Relaxed structures: Pnma TiSi(110) on I4/mcm Ta2Si(101)

2 cells of TiSi(110) on 3 of Ta2Si(101), with [001] along [1-1-1]; the film is strained by +3.9% and −4.8% in the plane and +0.4% along its normal. The learned potential PET-MAD placed the film on the substrate, for up to three pairs of terminations. DFT then relaxed up to 6 Å on each side of the interface, with the rest of the substrate held and the rest of the film rigid, and the same atoms of each slab alone.

The interface (50 Si, 36 Ta and 32 Ti atoms), relaxed in r2SCAN+rVV10:
118
Lattice="5.0281 0 0 -1.2361 14.6 0 0 0 38.4" pbc="T T F"
Si 0.521 0.438 7.407
Si 1.785 5.304 7.407
Si 3.049 10.171 7.407
Ta 4.24 4.57 7.488
Ta 0.476 9.437 7.488
Ta 1.74 14.304 7.488
Ta 1.893 2.671 8.047
Ta 3.157 7.538 8.047
Ta -0.607 12.405 8.047
Ta 4.339 2.1 9.19
Ta 0.575 6.966 9.19
Ta 1.839 11.833 9.19
Si 0.666 4.367 9.568
Si 1.93 9.234 9.568
Si 3.194 14.101 9.568
Ta 1.887 0.18 9.878
Ta 3.151 5.046 9.878
Ta -0.613 9.913 9.878
Ta 1.891 2.678 11.124
Ta 3.155 7.544 11.124
Ta -0.609 12.411 11.124
Si 4.412 3.393 11.478
Si 0.648 8.26 11.478
Si 1.912 13.127 11.478
Ta 4.467 0.783 11.847
Ta 0.703 5.65 11.847
Ta 1.967 10.517 11.847
Ta 1.901 0.169 13.069
Ta 3.169 5.045 13.146
Ta -0.606 9.903 13.118
Si 3.16 2.455 13.434
Si -0.558 7.269 13.45
Si 0.652 12.177 13.428
Ta 0.646 3.158 13.76
Ta 1.965 7.965 13.775
Ta 3.169 12.84 13.765
Ta 4.397 0.76 14.966
Ta 1.887 10.542 15.023
Ta 0.742 5.639 15.124
Si 1.857 1.482 15.292
Si -0.624 11.231 15.429
Si 3.246 6.299 15.473
Ta -0.521 8.605 15.67
Ta 0.72 13.447 15.737
Ta 3.265 3.689 15.79
Ta 1.913 7.98 16.931
Ta 0.714 3.085 17.096
Si 0.605 0.508 17.225
Ta 3.125 12.851 17.177
Si 3.151 10.228 17.251
Ta 3.077 1.188 17.459
Si 2.077 5.27 17.578
Ta 0.628 10.832 17.742
Ta -0.408 5.787 17.825
Si -0.53 8.245 18.333
Ti 0.657 13.607 18.86
Si 4.396 0.086 19.24
Ti 2.185 7.148 19.377
Ti 3.999 2.738 19.506
Si 1.559 1.812 19.602
Ti 3.277 10.008 19.726
Si 0.894 9.286 19.914
Si 3.383 12.473 20.029
Si 3.655 5.125 20.138
Ti 1.17 4.366 20.347
Ti 0.779 11.649 20.751
Ti -0.271 7.207 21.058
Si 1.804 13.822 21.423
Ti -0.649 14.518 21.357
Si 2.202 6.364 21.623
Si 0.148 2.367 21.764
Si -0.501 9.626 21.864
Ti 2.754 1.676 22.215
Ti 2.104 8.893 22.227
Ti 3.262 11.765 22.617
Ti 3.889 4.447 22.674
Si 1.472 3.776 23.057
Si 0.873 11.019 23.161
Si 3.669 6.879 23.392
Si 3.051 14.178 23.427
Ti 1.096 6.167 23.848
Ti 0.533 13.451 23.787
Ti 0.296 1.669 24.312
Ti -0.322 8.97 24.312
Si 2.774 0.951 24.703
Si 2.156 8.251 24.703
Si -0.04 4.083 24.989
Si -0.658 11.383 24.989
Ti 2.593 3.376 25.418
Ti 1.974 10.676 25.418
Ti 3.715 6.174 25.848
Ti 3.097 13.474 25.848
Si 1.324 5.467 26.287
Si 0.706 12.767 26.287
Si 4.165 1.305 26.55
Si 3.547 8.605 26.55
Ti 1.601 0.576 26.977
Ti 0.983 7.876 26.977
Ti 0.181 3.366 27.495
Ti -0.437 10.666 27.495
Si 2.692 2.659 27.853
Si 2.074 9.959 27.853
Si -0.182 5.796 28.143
Si -0.8 13.096 28.143
Ti 2.443 5.09 28.568
Ti 1.825 12.39 28.568
Ti 4.171 0.559 28.935
Ti 3.553 7.859 28.935
Si 1.115 7.173 29.57
Si 0.497 14.473 29.57
Si 3.942 2.865 29.947
Si 3.324 10.165 29.947
Ti 1.4 2.328 29.97
Ti 0.782 9.628 29.97
Ti 0.087 4.983 30.51
Ti -0.531 12.283 30.51
Si 2.603 4.42 31.099
Si 1.985 11.72 31.099

The strained slab of Pnma TiSi(110) alone (32 Si and 32 Ti atoms), relaxed in r2SCAN+rVV10:
64
Lattice="5.0281 0 0 -1.2361 14.6 0 0 0 25.6" pbc="T T F"
Si 0.268 0.487 6.545
Si -0.349 7.788 6.545
Ti 2.197 7.253 7.142
Ti 1.579 14.553 7.142
Ti 4.005 2.653 7.619
Ti 3.388 9.953 7.618
Si 1.546 2.084 7.696
Si 0.928 9.384 7.696
Si 3.806 5.17 7.947
Si 3.188 12.47 7.947
Ti 1.288 4.428 8.597
Ti 0.67 11.728 8.598
Ti -0.101 7.203 9.091
Ti -0.719 14.503 9.091
Si 2.372 6.461 9.475
Si 1.754 13.761 9.475
Si 0.184 2.326 9.771
Si -0.434 9.626 9.771
Ti 2.787 1.621 10.144
Ti 2.169 8.921 10.144
Ti 3.913 4.44 10.573
Ti 3.295 11.74 10.573
Si 1.518 3.732 11.061
Si 0.9 11.032 11.061
Si 3.719 6.878 11.333
Si 3.101 14.178 11.334
Ti 1.156 6.161 11.721
Ti 0.537 13.461 11.721
Ti 0.331 1.665 12.243
Ti -0.288 8.965 12.243
Si 2.808 0.946 12.635
Si 2.19 8.246 12.635
Si -0.006 4.078 12.92
Si -0.624 11.378 12.92
Ti 2.627 3.372 13.349
Ti 2.009 10.672 13.349
Ti 3.749 6.17 13.78
Ti 3.131 13.47 13.78
Si 1.359 5.463 14.219
Si 0.74 12.763 14.219
Si 4.199 1.3 14.481
Si 3.581 8.6 14.481
Ti 1.636 0.572 14.908
Ti 1.018 7.872 14.908
Ti 0.216 3.361 15.426
Ti -0.402 10.662 15.426
Si 2.726 2.655 15.784
Si 2.108 9.954 15.784
Si -0.147 5.792 16.075
Si -0.765 13.092 16.075
Ti 2.477 5.085 16.499
Ti 1.859 12.385 16.499
Ti 4.205 0.555 16.866
Ti 3.587 7.855 16.866
Si 1.149 7.168 17.502
Si 0.531 14.468 17.502
Ti 1.434 2.323 17.901
Si 3.977 2.86 17.878
Ti 0.816 9.623 17.901
Si 3.359 10.16 17.878
Ti 0.121 4.979 18.441
Ti -0.497 12.279 18.441
Si 2.637 4.415 19.03
Si 2.019 11.716 19.03

The interface (50 Si, 36 Ta and 32 Ti atoms), relaxed in r2SCAN+rVV10:
118
Lattice="5.0281 0 0 -1.2361 14.6 0 0 0 38.4" pbc="T T F"
Si 0.521 0.438 7.548
Si 1.785 5.304 7.548
Si 3.049 10.171 7.548
Ta 4.24 4.57 7.628
Ta 0.476 9.437 7.628
Ta 1.74 14.304 7.628
Ta 1.893 2.671 8.187
Ta 3.157 7.538 8.187
Ta -0.607 12.405 8.187
Ta 4.339 2.1 9.33
Ta 0.575 6.966 9.33
Ta 1.839 11.833 9.33
Si 0.666 4.367 9.708
Si 1.93 9.234 9.708
Si 3.194 14.101 9.708
Ta 1.887 0.18 10.019
Ta 3.151 5.046 10.019
Ta -0.613 9.913 10.019
Ta 1.891 2.678 11.265
Ta 3.155 7.544 11.265
Ta -0.609 12.411 11.265
Si 4.412 3.393 11.618
Si 0.648 8.26 11.618
Si 1.912 13.127 11.618
Ta 4.467 0.783 11.988
Ta 0.703 5.65 11.988
Ta 1.967 10.517 11.988
Ta 1.892 0.151 13.208
Ta 3.169 5.069 13.243
Ta -0.615 9.907 13.31
Si 3.163 2.452 13.533
Si -0.577 7.326 13.61
Si 0.681 12.13 13.602
Ta 0.66 3.172 13.874
Ta 1.939 8.042 13.919
Ta 3.193 12.796 13.922
Ta 4.401 0.764 15.067
Ta 0.705 5.691 15.197
Ta 1.927 10.533 15.343
Si 1.859 1.49 15.416
Si 3.192 6.355 15.539
Si -0.585 11.236 15.678
Ta 3.23 3.724 15.806
Ta 0.754 13.474 15.829
Ta -0.576 8.633 15.959
Ta 0.639 3.106 17.065
Ta 1.915 7.951 17.16
Ta 3.103 12.889 17.21
Si 0.725 0.462 17.341
Ta 3.251 1.25 17.503
Si 2.061 5.284 17.591
Ta -0.471 5.936 17.718
Si 3.156 10.322 17.706
Ta 0.6 11.179 18.145
Ti -0.585 8.538 19.048
Si 1.842 9.192 19.42
Ti 0.214 1.566 19.499
Si -0.82 13.532 19.492
Si 2.635 2.131 19.691
Si 1.056 4.179 19.679
Ti 2.172 6.689 20.004
Ti 1.687 14.192 20.149
Si -0.292 6.208 20.154
Ti 3.047 11.36 20.332
Ti 3.626 4.104 20.785
Si 0.555 12.053 20.798
Si 3.288 8.964 21.306
Si 3.964 1.705 21.567
Ti 0.675 9.654 21.692
Ti 1.361 2.446 21.878
Ti -1.041 14.122 22.079
Ti -0.489 6.968 22.397
Si 1.941 7.523 22.6
Si 2.546 0.248 22.651
Si -0.853 11.696 22.775
Si -0.125 4.497 22.888
Ti 1.702 12.424 23.212
Ti 2.349 5.149 23.355
Ti 3.092 9.671 23.8
Ti 3.699 2.414 23.91
Si 0.622 10.379 24.171
Si 1.236 3.12 24.261
Si 2.831 14.521 24.481
Si 3.41 7.277 24.572
Ti 1.432 0.648 24.936
Ti 0.814 7.948 24.936
Ti -0.308 5.138 25.39
Ti -0.926 12.438 25.39
Si 2.088 5.842 25.82
Si 1.47 13.142 25.82
Si -0.123 2.712 26.087
Si -0.741 10.012 26.087
Ti 2.435 3.42 26.452
Ti 1.817 10.72 26.452
Ti 3.86 0.65 27.02
Ti 3.241 7.95 27.02
Si 1.352 1.359 27.402
Si 0.735 8.659 27.402
Si 3.609 5.543 27.635
Si 2.991 12.843 27.635
Ti 0.962 6.248 28.11
Ti 0.344 13.548 28.11
Ti -0.175 3.451 28.521
Ti -0.793 10.751 28.521
Si 2.252 4.125 28.894
Si 1.634 11.425 28.894
Si 0.075 1.091 29.477
Si -0.543 8.391 29.477
Ti 2.61 1.716 29.576
Ti 1.992 9.016 29.576
Ti 3.374 6.218 30.061
Ti 2.756 13.518 30.061
Si 0.925 6.944 30.689
Si 0.307 14.244 30.689
Si 3.47 3.788 30.915
Ti 0.935 4.476 30.944
Si 2.852 11.088 30.915
Ti 0.317 11.776 30.944

The strained slab of Pnma TiSi(110) alone (32 Si and 32 Ti atoms), relaxed in r2SCAN+rVV10:
64
Lattice="5.0281 0 0 -1.2361 14.6 0 0 0 25.6" pbc="T T F"
Ti 0.204 1.442 6.977
Si 2.698 2.16 7.022
Ti -0.414 8.742 6.977
Si 2.08 9.46 7.022
Si -0.423 6.29 7.255
Si -1.041 13.59 7.255
Ti 2.183 7.022 7.858
Ti 1.565 14.322 7.858
Ti 3.54 4.219 8.36
Ti 2.922 11.519 8.36
Si 1.055 4.857 8.471
Si 0.437 12.157 8.471
Si 3.915 1.801 9.044
Si 3.297 9.101 9.044
Ti 1.31 2.469 9.396
Ti 0.691 9.769 9.396
Ti -0.444 6.988 9.849
Ti -1.062 14.288 9.849
Si 2.575 0.371 10.309
Si 1.957 7.671 10.309
Si -0.21 4.557 10.541
Si -0.828 11.857 10.541
Ti 2.321 5.253 10.928
Ti 1.702 12.553 10.928
Ti 3.731 2.486 11.485
Ti 3.113 9.786 11.485
Si 1.264 3.19 11.849
Si 0.646 10.49 11.849
Si 4.083 0.046 12.16
Si 3.465 7.346 12.16
Ti 1.452 0.752 12.575
Ti 0.834 8.052 12.575
Ti -0.289 5.242 13.029
Ti -0.907 12.542 13.029
Si 2.107 5.946 13.459
Si 1.489 13.246 13.459
Si -0.104 2.816 13.726
Si -0.722 10.116 13.726
Ti 2.455 3.524 14.091
Ti 1.837 10.824 14.091
Ti 3.879 0.754 14.66
Ti 3.261 8.054 14.66
Si 1.372 1.463 15.041
Si 0.754 8.763 15.041
Si 3.628 5.647 15.274
Si 3.01 12.947 15.274
Ti 0.981 6.352 15.749
Ti 0.363 13.652 15.749
Ti -0.155 3.554 16.16
Ti -0.774 10.854 16.16
Si 2.272 4.229 16.534
Si 1.654 11.529 16.534
Si 0.094 1.195 17.116
Si -0.524 8.495 17.116
Ti 2.63 1.82 17.215
Ti 2.012 9.12 17.215
Ti 3.393 6.322 17.7
Ti 2.775 13.622 17.7
Si 0.945 7.048 18.328
Si 0.327 14.347 18.328
Si 3.49 3.892 18.554
Ti 0.955 4.58 18.583
Si 2.872 11.192 18.554
Ti 0.337 11.88 18.583
